Relaxed structures: amorphous Al68Si20Hf12 oxide

A learned potential made each cell by melting and quenching, and DFT then relaxed it at 0 K.

A cell of the glass, with its volume free (Al26Hf5O63Si7), relaxed in r2SCAN+rVV10:
101
Lattice="10.3825 0 0 0 10.3825 0 0 0 10.3825" pbc="T T T"
Al 9.785 3.211 0.239
O 8.729 9.501 0.337
O 4.803 2.786 0.425
O 7.763 2.088 0.542
O 1.229 3.635 0.604
Al 1.932 5.302 0.664
O 0.47 6.268 0.71
O 4.012 8.582 0.71
O 3.026 0.846 0.934
Al 2.539 9.49 1.021
Al 6.518 5.525 1.304
O 8.171 6.243 1.266
Hf 7.557 8.423 1.615
O 0.315 0.613 1.671
Hf 1.729 2.125 1.767
Si 9.711 6.419 1.785
O 9.515 3.045 1.987
Al 5.167 2.727 2.118
O 2.856 5.459 2.096
O 5.976 6.965 2.1
Al 4.769 8.184 2.229
Al 8.147 1.807 2.321
O 9.526 7.972 2.336
O 5.987 9.45 2.377
O 6.049 4.255 2.48
O 1.709 9.063 2.5
Al 10.324 9.595 2.742
O 8.435 0.039 2.849
O 6.363 1.639 2.848
O 3.554 2.772 2.818
O 9.959 5.442 3.098
O 3.694 7.849 3.507
Al 3.138 6.184 3.603
Al 6.568 0.033 3.744
O 1.177 2.6 3.664
Al 10.073 3.622 3.67
O 8.638 2.585 4.125
O 3.116 0.648 4.247
Al 5.982 4.739 4.199
Al 2.068 8.56 4.216
O 7.377 5.757 4.268
Al 2.816 2.352 4.35
O 1.657 6.783 4.429
O 7.611 8.582 4.427
O 0.307 9.195 4.437
O 4.332 5.339 4.613
Al 0.088 6.133 4.687
O 5.277 9.641 5.026
Si 7.651 7.056 5.128
O 0.278 4.48 5.236
O 7.113 0.725 5.312
Al 9.278 9.209 5.416
Si 8.375 1.694 5.459
O 9.268 7.135 5.467
Si 3.798 10.24 5.509
O 5.905 3.7 5.632
O 9.615 0.677 5.805
O 2.797 9.012 5.768
O 3.026 3.181 5.881
Al 4.176 4.526 6.221
O 6.514 7.211 6.297
Al 6.485 9.145 6.257
O 4.045 0.926 6.662
O 8.368 2.659 6.763
Al 1.126 4.498 6.82
O 8.22 9.117 6.774
O 2.721 5.466 7.002
Al 6.851 3.601 7.151
Al 2.723 1.942 7.333
O 1.046 2.888 7.461
O 1.58 0.563 7.596
O 7.686 5.102 7.565
O 5.139 4.774 7.733
O 0.04 5.557 7.665
Hf 10.076 1.359 7.773
O 6.094 9.054 7.985
O 1.877 7.725 8.181
Si 2.902 6.53 8.328
Si 9.049 5.504 8.447
Hf 6.276 6.524 8.407
O 4.389 7.274 8.518
Al 1.881 9.435 8.5
O 10.044 9.796 8.526
O 7.981 0.807 8.615
O 3.608 2.574 8.738
O 6.365 2.81 8.698
O 8.396 6.994 8.8
Hf 8.089 9.092 8.785
O 3.549 10.034 9.043
Al 4.886 3.832 9.333
Al 4.952 8.995 9.459
Si 6.953 1.561 9.614
O 9.09 4.423 9.637
O 2.854 5.482 9.578
O 10.252 1.713 9.795
Al 4.065 1.244 9.884
O 5.733 0.506 9.953
O 5.932 5.24 10.056
O 6.55 8.159 10.133
O 1.311 9.404 10.213
Al 10.245 10.376 10.346

A cell of the glass, with its volume free (Al26Hf5O65Si8), relaxed in r2SCAN+rVV10:
104
Lattice="10.543 0 0 0 10.543 0 0 0 10.543" pbc="T T T"
Al 6.202 8.887 0.005
O 1.993 10.118 0.069
O 7.553 2.11 0.404
O 7.592 9.976 0.418
O 7.215 4.79 0.492
O 1.28 7.104 0.573
Al 1.622 1.031 0.963
Al 4.46 1.687 1.046
O 4.796 3.41 0.992
Si 1.17 5.567 0.991
Al 10.275 7.804 0.991
O 8.696 7.019 1.101
O 6.266 7.568 1.122
O 2.299 4.389 1.202
Si 7.278 0.738 1.359
Al 7.881 3.502 1.491
O 5.696 0.646 1.605
O 0.268 0.463 1.962
O 2.949 1.649 2
O 4.242 5.877 2.006
O 9.506 3.272 2.232
Al 3.781 4.277 2.174
O 0.237 5.567 2.283
Al 7.551 7.514 2.33
O 8.183 0.996 2.612
O 10.423 8.363 2.591
O 6.79 3.658 2.817
Si 0.442 9.749 3.039
Al 9.747 1.647 3.107
Al 4.902 6.97 3.075
O 4.488 8.653 3.102
O 7.58 8.913 3.266
Al 10.042 4.513 3.405
O 6.648 6.333 3.379
O 2 9.625 3.51
Al 2.724 1.98 3.848
O 0.962 1.859 3.898
O 3.564 3.637 3.855
Si 6.978 4.785 3.909
Si 3.544 9.559 3.982
O 3.976 0.608 4.145
O 9.951 10.302 4.175
O 8.549 4.892 4.333
O 9.297 2.346 4.738
O 4.314 6.449 4.727
O 0.373 4.677 4.939
O 6.037 4.327 5.136
Hf 7.966 9.347 5.074
Al 4.256 4.72 5.316
O 6.413 0.186 5.65
O 3.782 9.083 5.596
Hf 0.27 0.945 5.71
O 2.478 1.701 5.83
O 9.108 7.781 5.802
Al 4.816 7.416 6.135
Hf 4.529 0.805 6.175
Hf 9.146 3.717 6.153
O 2.56 4.717 6.246
Si 1.081 5.486 6.158
O 1.227 7.074 6.24
O 1.134 9.68 6.227
O 8.892 0.161 6.3
O 6.499 7.991 6.26
O 4.551 2.908 6.581
Al 0.052 8.366 6.797
Al 2.779 3.067 6.906
O 7.776 5.138 6.944
O 10.473 2.408 7.017
O 7.53 2.614 6.969
O 5.006 5.462 6.991
Al 7.416 0.831 7.052
Al 6.252 4.033 7.087
Al 2.601 8.915 7.145
O 10.527 5.065 7.332
Hf 7.941 7.143 7.467
O 3.794 7.572 7.612
O 3.396 10.466 7.752
O 5.661 0.74 7.944
O 9.303 8.627 7.994
O 1.935 3.039 8.374
O 1.383 8.558 8.427
Al 4.333 6.114 8.514
O 0.313 0.413 8.722
O 8.069 0.689 8.733
Al 0.367 2.156 8.809
O 6.281 3.494 8.882
Si 4.463 0.25 8.985
Al 9.894 4.915 8.996
Al 7.727 2.435 9.144
O 9.356 3.228 9.123
O 8.715 6.14 9.173
O 7.287 8.237 9.268
Al 8.602 9.597 9.364
O 3.699 4.756 9.465
O 5.816 6.132 9.468
Si 0.914 9.672 9.515
O 4.806 9.489 9.814
O 3.998 1.463 9.922
Al 2.245 3.754 9.977
O 0.738 4.91 10.049
Al 5.53 4.447 10.215
O 10.097 9.125 10.341
Al 7.405 6.474 10.391
O 1.146 2.338 10.485

A cell of the glass, with its volume free (Al26Hf4O63Si8), relaxed in r2SCAN+rVV10:
101
Lattice="10.4407 0 0 0 10.4407 0 0 0 10.4407" pbc="T T T"
O 5.307 0.506 0.512
O 3.478 2.35 0.536
O 10.34 3.06 0.644
Al 3.737 6.44 0.682
O 1.39 8.344 0.835
O 6.784 8.8 0.948
Al 8.211 5.446 1.047
O 6.848 6.499 0.972
Al 0.731 6.729 1.085
O 0.359 0.584 1.203
Si 6.292 10.25 1.53
Al 1.715 9.866 1.554
Al 9.16 10.145 1.596
O 7.671 0.589 1.826
O 2.276 6.054 1.758
O 9.518 6.491 1.771
Si 3.404 1.879 2.088
O 3.21 0.229 2.182
Al 0.225 2.234 2.172
Al 6.147 7.632 2.249
O 4.611 6.769 2.263
O 7.933 4.38 2.387
O 1.984 2.476 2.644
O 9.532 8.865 2.811
O 5.688 9.554 2.943
O 4.715 2.191 2.989
O 10.334 3.697 3.227
Al 8.892 7.261 3.26
O 9.7 1.126 3.379
O 1.4 9.692 3.424
Si 8.884 4.327 3.658
Hf 3.159 6.326 3.684
O 7.232 7.725 3.664
Al 3.109 9.887 3.885
O 3.525 4.342 4.007
Al 10.183 9.901 4.133
O 9.188 5.823 4.325
Hf 1.643 3.701 4.443
O 3.522 8.261 4.361
O 6.568 0.984 4.516
Si 5.076 1.645 4.501
Al 6.768 9.413 4.487
Al 8.326 1.396 4.591
O 1.389 5.814 4.596
O 8.242 3.298 4.78
O 3.933 0.586 4.888
O 8.459 9.987 4.862
O 1.259 1.825 5.111
O 4.353 6.156 5.421
O 5.169 2.816 5.642
Al 4.195 4.401 5.79
O 0.124 4.017 5.931
Al 10.401 5.911 5.922
O 0.524 10.06 5.9
O 10.423 7.687 6.006
Al 4.22 7.823 6.023
O 5.727 8.951 5.95
Si 0.471 1.214 6.323
O 9.288 1.686 6.303
O 2.622 3.747 6.309
Al 8.871 3.686 6.56
O 2.573 8.475 6.748
Si 0.955 8.689 6.76
O 8.757 5.444 6.869
O 6.513 0.892 7.435
Al 5.757 2.68 7.416
Al 1.254 3.748 7.416
O 5.029 4.429 7.424
O 1.076 5.72 7.506
O 7.524 3.056 7.551
Al 5.865 9.711 7.581
Al 8.193 1.312 7.844
O 1.043 1.537 7.799
O 4.429 7.362 7.767
O 9.177 10.23 7.98
O 10.104 3.658 8.31
Al 5.013 5.829 8.445
O 0.931 9.029 8.381
O 4.353 10.033 8.432
Al 8.268 5.829 8.497
O 4.554 2.287 8.748
O 6.613 6.286 8.844
O 6.867 8.899 8.773
Hf 3.04 8.563 8.91
Al 8.621 8.863 8.933
O 2.177 4.069 8.997
O 9.056 7.239 9.028
Si 1.451 5.596 9.065
Hf 0.286 0.31 9.434
O 8.976 1.752 9.434
O 2.556 6.663 9.535
Al 4.094 0.832 9.748
Al 3.726 3.545 9.682
Si 9.478 3.299 9.767
O 8.385 4.548 9.937
Al 6.353 7.666 10.024
O 2.416 10.439 10.032
O 4.442 5.093 10.071
O 0.374 5.629 10.211
O 4.546 7.843 10.292
O 9.318 9.574 10.387

A cell of the glass, with its volume free (Al26Hf5O63Si7), relaxed in r2SCAN+rVV10:
101
Lattice="10.5109 0 0 0 10.5109 0 0 0 10.5109" pbc="T T T"
O 9.323 4.572 0.118
O 1.486 6.065 0.074
Al 10.158 6.137 0.12
O 7.919 10.493 0.208
O 5.339 1.081 0.266
Al 2.413 4.531 0.333
Al 5.021 8.391 0.279
Al 8.096 8.681 0.712
O 3.576 9.147 0.74
Si 7.952 1.449 0.947
O 1.15 3.364 0.85
O 9.399 7.335 1.135
Si 2.505 10.267 1.139
O 6.473 7.936 1.188
O 5.502 5.454 1.296
O 9.41 1.868 1.427
Al 9.965 3.484 1.424
O 3.423 3.909 1.648
O 3.19 1.145 1.764
Al 5.061 1.091 2.001
O 1.436 9.428 2.03
Al 2.169 2.625 2.234
O 7.038 1.134 2.287
O 8.39 9.199 2.4
Al 4.846 4.323 2.629
Al 6.427 6.671 2.554
O 2.389 6.946 2.828
O 4.971 10.068 2.839
Al 9.253 7.756 2.925
O 9.496 4.281 2.954
O 5.099 2.579 3.132
O 1.216 1.493 3.235
Si 1.667 8.348 3.212
O 1.601 3.967 3.328
O 8.077 6.556 3.389
O 6.26 5.044 3.493
Al 7.767 10.402 3.506
Al 2.326 5.499 3.768
O 0.203 7.97 3.789
O 5.597 7.605 3.974
O 9.244 0.682 4.089
O 3.946 5.037 4.129
Al 7.954 4.849 4.163
Al 0.157 4.159 4.312
O 2.581 9.132 4.331
Si 0.238 1.207 4.409
Al 6.184 2.251 4.474
Hf 4.742 9.448 4.635
O 6.472 0.494 4.687
O 7.689 3.076 4.661
O 8.185 9.092 4.961
O 1.183 5.547 5.11
O 10.468 2.61 5.281
Hf 5.196 6.07 5.32
O 9.362 4.774 5.447
O 0.509 10.508 5.531
O 6.867 5.112 5.818
Al 9.244 10.309 5.799
O 3.6 0.369 5.926
O 3.931 7.997 5.978
Al 8.797 3.002 6.103
O 5.507 2.102 6.226
Al 7.538 8.331 6.429
Hf 2.051 9.213 6.414
O 8.371 1.272 6.483
Al 6.667 0.688 6.596
O 6.026 9.482 6.585
Hf 0.069 5.941 6.714
Si 3.979 1.693 6.84
O 0.506 7.893 6.789
O 3.113 3.036 6.947
O 8.687 6.884 7.035
O 4.352 5.703 7.141
O 6.381 7.117 7.068
O 8.775 9.43 7.331
Al 7.404 5.581 7.418
O 8.558 3.974 7.721
O 1.721 0.032 7.824
Al 3.2 4.579 7.788
O 1.687 5.491 7.894
Hf 4.724 7.957 7.869
O 2.753 8.068 8.197
O 4.316 1.167 8.341
Al 9.573 8.064 8.297
O 6.839 0.711 8.433
O 10.2 6.489 8.896
O 9.916 0.586 9.027
Al 1.531 7.078 9.006
Al 8.348 10.329 8.972
O 6.765 5.081 9.099
Si 0.829 10.363 9.153
Si 5.432 0.534 9.308
O 0.505 8.721 9.303
O 5.327 9.398 9.315
Al 8.097 3.904 9.482
O 8.269 8.512 9.451
O 3.691 4.511 9.552
O 4.786 7.009 9.701
Al 5.25 5.368 10.054
O 1.677 0.368 10.412
O 7.467 2.608 10.42
